Relaxed structures: MoTe2 on HfNCl

In the stack, the two sheets are strained by up to about 3% to share a cell.

The stack (Cl14Hf14Mo7N14Te14), relaxed in r2SCAN+rVV10:
63
Lattice="9.4007 0 0 -4.7003 8.1412 0 0 0 27.4305" pbc="T T F"
Cl 2.015 0.388 6.994
Cl 8.057 1.551 6.994
Cl 4.7 2.714 6.995
Cl 1.343 3.877 6.994
Cl -2.014 5.04 6.994
Cl 4.029 6.202 6.994
Cl 0.671 7.366 6.994
Hf 0 0 8.797
Hf 6.044 1.163 8.798
Hf 2.686 2.326 8.798
Hf -0.671 3.489 8.797
Hf 5.372 4.652 8.798
Hf 2.014 5.815 8.797
Hf -1.343 6.978 8.797
N 4.029 0.775 9.249
N 0.671 1.938 9.249
N 6.715 3.102 9.249
N 3.357 4.264 9.249
N 0 5.428 9.249
N -3.357 6.591 9.249
N 2.686 7.753 9.249
N 0 0 10.962
N 6.043 1.163 10.961
N 2.685 2.326 10.961
N -0.671 3.49 10.961
N 5.372 4.652 10.961
N 2.014 5.814 10.961
N -1.342 6.978 10.962
Hf 4.029 0.776 11.411
Hf 0.671 1.939 11.413
Hf 6.715 3.101 11.411
Hf 3.357 4.264 11.412
Hf 0 5.427 11.412
Hf -3.357 6.59 11.413
Hf 2.686 7.753 11.412
Cl 2.015 0.383 13.218
Cl 8.059 1.556 13.214
Cl 4.697 2.712 13.206
Cl 1.342 3.874 13.219
Cl -2.018 5.043 13.217
Cl 4.027 6.203 13.219
Cl 0.678 7.366 13.213
Te 7.694 0.553 16.846
Te 1.652 1.725 16.843
Te -1.03 4.045 16.842
Te 2.324 5.211 16.841
Te 5.684 6.373 16.84
Te -0.366 7.536 16.846
Te 5.013 2.885 16.853
Mo 0.31 0.17 18.635
Mo 3.666 1.333 18.637
Mo 7.027 2.495 18.637
Mo 0.982 3.66 18.636
Mo 4.339 4.824 18.636
Mo -1.705 5.984 18.636
Mo 1.652 7.147 18.636
Te 7.696 0.558 20.427
Te 1.652 1.721 20.427
Te 5.011 2.884 20.428
Te -1.033 4.047 20.427
Te 2.324 5.21 20.427
Te 5.681 6.373 20.427
Te -0.362 7.536 20.427
